Relaxed structures: I4/mmm Ba2SnO4(001) on P4mm BaTiO3(110)

4 cells of Ba2SnO4(001) on 3 of BaTiO3(110), with [1-10] along [1-10]; the film is strained by +3.4% and −4.0% in the plane and +0.6% along its normal. The learned potential PET-MAD placed the film on the substrate, for up to three pairs of terminations. DFT then relaxed up to 6 Å on each side of the interface, with the rest of the substrate held and the rest of the film rigid, and the same atoms of each slab alone.

The interface (45 Ba, 111 O, 12 Sn and 21 Ti atoms), relaxed in r2SCAN+rVV10:
189
Lattice="0 5.6231 0 -12.1137 0 0 0 0 53.76" pbc="T T F"
O -10.14 1.396 7.46
O -6.103 1.396 7.46
O -2.065 1.396 7.46
Ba -8.078 5.618 8.481
Ba -4.04 5.618 8.481
Ba -0.002 5.618 8.481
O -8.149 2.929 8.643
O -4.111 2.929 8.643
O -0.073 2.929 8.643
Ti -10.055 2.592 8.724
Ti -6.017 2.592 8.724
Ti -1.979 2.592 8.724
O -10.158 4.353 9.966
O -6.12 4.353 9.966
O -2.082 4.353 9.966
O -10.129 1.456 10.13
O -6.091 1.456 10.13
O -2.053 1.456 10.13
Ti -10.01 5.542 11.436
Ti -5.972 5.542 11.436
Ti -1.934 5.542 11.436
O -8.167 5.612 11.434
O -4.129 5.612 11.434
O -0.091 5.612 11.434
Ba -12.098 2.79 11.48
Ba -8.06 2.79 11.48
Ba -4.022 2.79 11.48
O -10.139 1.406 12.862
O -6.101 1.406 12.862
O -2.063 1.406 12.862
O -10.139 4.217 12.862
O -6.101 4.217 12.862
O -2.063 4.217 12.862
Ba -12.101 0 14.268
Ba -8.063 0 14.268
Ba -4.025 0 14.268
Ti -10.026 2.812 14.268
O -8.161 2.812 14.268
Ti -5.989 2.812 14.268
O -4.123 2.812 14.268
Ti -1.951 2.812 14.268
O -0.085 2.812 14.268
O -10.139 1.406 15.674
O -6.101 1.406 15.674
O -2.063 1.406 15.674
O -10.139 4.217 15.674
O -6.101 4.217 15.674
O -2.063 4.217 15.674
Ti -10.026 0 17.079
O -8.161 0 17.079
Ti -5.989 0 17.079
O -4.123 0 17.079
Ti -1.951 0 17.079
O -0.085 0 17.079
Ba -12.101 2.812 17.079
Ba -8.063 2.812 17.079
Ba -4.025 2.812 17.079
O -10.139 1.406 18.485
O -6.101 1.406 18.485
O -2.063 1.406 18.485
O -10.139 4.217 18.485
O -6.101 4.217 18.485
O -2.063 4.217 18.485
Ba -12.101 0 19.891
Ba -8.063 0 19.891
Ba -4.025 0 19.891
Ti -10.026 2.812 19.891
O -8.161 2.812 19.891
Ti -5.989 2.812 19.891
O -4.123 2.812 19.891
Ti -1.951 2.812 19.891
O -0.085 2.812 19.891
O -6.106 1.439 21.277
O -2.072 1.436 21.276
O -10.146 1.486 21.257
O -6.11 4.229 21.337
O -2.055 4.239 21.324
O -10.132 4.266 21.358
Ba -4.021 2.82 22.607
O -8.152 0.048 22.705
O -4.177 0.012 22.735
O -0.069 0.049 22.685
Ba -12.064 2.838 22.698
Ba -8.104 2.827 22.707
Ti -6.05 5.581 22.695
Ti -1.874 5.585 22.692
Ti -10.007 5.565 22.813
O -6.093 1.508 24.025
O -2.045 1.483 24.012
O -10.125 1.571 24.007
O -10.167 4.403 24.241
O -6.197 4.425 24.247
O -2.013 4.4 24.191
Ti -5.945 2.721 25.338
O -4.081 3.043 25.284
Ba -4.045 0.058 25.397
Ti -2.02 2.685 25.354
Ti -10.059 2.599 25.497
O -8.198 2.929 25.65
O -0.108 2.931 25.652
Ba -0.186 0.034 26.051
Ba -7.915 0.07 26.1
O -10.148 1.222 26.619
O -2.301 1.6 26.709
O -5.908 1.664 26.742
O -7.321 0.108 28.805
O -0.858 0.11 28.806
O -4.079 3.287 28.842
Ba -4.082 0.395 28.924
Ba -7.143 3.007 28.929
Ba -1.035 3.003 28.923
O -10.148 3.225 28.925
Ba -10.149 0.298 29.13
O -5.608 1.669 30.765
O -2.567 1.671 30.769
Sn -7.129 0.252 30.905
Sn -1.047 0.251 30.905
O -11.681 1.699 30.914
O -8.609 1.698 30.913
Sn -4.088 3.131 30.853
O -5.628 4.501 30.919
O -2.552 4.504 30.926
Sn -10.146 3.11 30.961
O -11.656 4.5 31.08
O -8.635 4.501 31.079
Ba -4.09 0.294 32.846
Ba -10.147 0.29 32.916
Ba -7.093 3.082 32.87
O -4.091 3.051 32.923
Ba -1.086 3.082 32.87
O -7.046 0.333 32.986
O -1.127 0.333 32.988
O -10.144 3.028 33.025
O -10.147 0.281 35.506
O -4.09 0.281 35.506
O -7.118 3.093 35.506
O -1.062 3.093 35.506
Ba -7.118 0.283 35.624
Ba -1.061 0.283 35.624
Ba -10.147 3.094 35.624
Ba -4.09 3.094 35.624
Sn -10.147 0.282 37.585
Sn -4.09 0.282 37.585
O -11.66 1.689 37.584
O -8.632 1.688 37.585
O -5.603 1.689 37.584
O -2.575 1.688 37.585
Sn -7.118 3.094 37.585
Sn -1.061 3.094 37.585
O -11.661 4.5 37.585
O -8.632 4.5 37.584
O -5.604 4.5 37.585
O -2.575 4.5 37.584
Ba -7.118 0.283 39.544
Ba -1.061 0.283 39.544
Ba -10.146 3.095 39.544
Ba -4.089 3.095 39.544
O -10.147 0.282 39.664
O -4.09 0.282 39.664
O -7.119 3.094 39.664
O -1.062 3.094 39.664
O -7.116 0.284 42.175
O -1.059 0.284 42.175
O -10.145 3.095 42.175
O -4.088 3.095 42.175
Ba -10.15 0.283 42.297
Ba -4.093 0.283 42.297
Ba -7.122 3.095 42.297
Ba -1.065 3.095 42.297
O -8.632 1.688 44.249
O -2.575 1.688 44.249
O -11.661 4.5 44.249
O -5.604 4.5 44.249
Sn -7.118 0.282 44.251
Sn -1.061 0.282 44.251
O -11.66 1.687 44.25
O -5.603 1.687 44.25
Sn -10.146 3.094 44.251
Sn -4.09 3.094 44.251
O -8.632 4.499 44.25
O -2.575 4.499 44.25
Ba -10.141 0.283 46.205
Ba -4.084 0.283 46.205
Ba -7.113 3.095 46.205
Ba -1.056 3.095 46.205
O -7.118 0.282 46.295
O -1.061 0.282 46.295
O -10.146 3.094 46.295
O -4.089 3.094 46.295

The strained slab of I4/mmm Ba2SnO4(001) alone (24 Ba, 48 O and 12 Sn atoms), relaxed in r2SCAN+rVV10:
84
Lattice="0 5.6231 0 -12.1137 0 0 0 0 30.72" pbc="T T F"
O -7.133 0.29 6.644
O -1.074 0.29 6.644
O -10.137 3.104 6.645
O -4.079 3.104 6.643
Ba -10.143 0.291 6.75
Ba -4.086 0.291 6.749
Ba -7.127 3.104 6.749
Ba -1.068 3.104 6.749
Sn -7.12 0.292 8.688
Sn -1.063 0.292 8.689
O -11.663 1.698 8.686
O -8.635 1.697 8.698
O -5.606 1.698 8.684
O -2.578 1.696 8.697
Sn -10.149 3.103 8.689
Sn -4.092 3.103 8.688
O -11.662 4.509 8.687
O -8.634 4.508 8.699
O -5.605 4.51 8.685
O -2.577 4.508 8.698
Ba -10.152 0.292 10.652
Ba -4.095 0.292 10.652
Ba -7.119 3.103 10.652
Ba -1.063 3.103 10.652
O -7.112 0.292 10.764
O -1.056 0.292 10.764
O -10.155 3.103 10.764
O -4.098 3.103 10.763
O -10.149 0.291 13.283
O -4.093 0.291 13.283
O -7.121 3.102 13.283
O -1.064 3.102 13.283
Ba -7.121 0.292 13.401
Ba -1.064 0.292 13.401
Ba -10.149 3.104 13.401
Ba -4.092 3.104 13.401
Sn -10.149 0.291 15.361
Sn -4.092 0.291 15.361
O -11.663 1.698 15.36
O -8.635 1.698 15.362
O -5.606 1.698 15.36
O -2.578 1.698 15.362
Sn -7.121 3.103 15.361
Sn -1.064 3.103 15.361
O -11.663 4.509 15.362
O -8.634 4.509 15.36
O -5.606 4.509 15.362
O -2.577 4.509 15.36
Ba -7.12 0.292 17.321
Ba -1.063 0.292 17.321
Ba -10.149 3.104 17.321
Ba -4.092 3.104 17.321
O -10.15 0.291 17.44
O -4.093 0.291 17.44
O -7.121 3.103 17.44
O -1.064 3.103 17.44
O -7.119 0.293 19.952
O -1.062 0.293 19.952
O -10.147 3.105 19.952
O -4.09 3.105 19.952
Ba -10.152 0.292 20.073
Ba -4.096 0.292 20.073
Ba -7.124 3.104 20.073
Ba -1.067 3.104 20.073
Sn -7.121 0.291 22.027
Sn -1.064 0.291 22.027
O -11.662 1.696 22.027
O -8.635 1.698 22.025
O -5.606 1.696 22.027
O -2.578 1.698 22.025
Sn -10.149 3.103 22.027
Sn -4.092 3.103 22.027
O -11.663 4.509 22.025
O -8.634 4.508 22.027
O -5.606 4.509 22.025
O -2.577 4.508 22.027
Ba -10.144 0.292 23.982
Ba -4.087 0.292 23.982
Ba -7.115 3.104 23.982
Ba -1.059 3.104 23.982
O -7.12 0.291 24.072
O -1.063 0.291 24.072
O -10.149 3.103 24.072
O -4.092 3.103 24.072
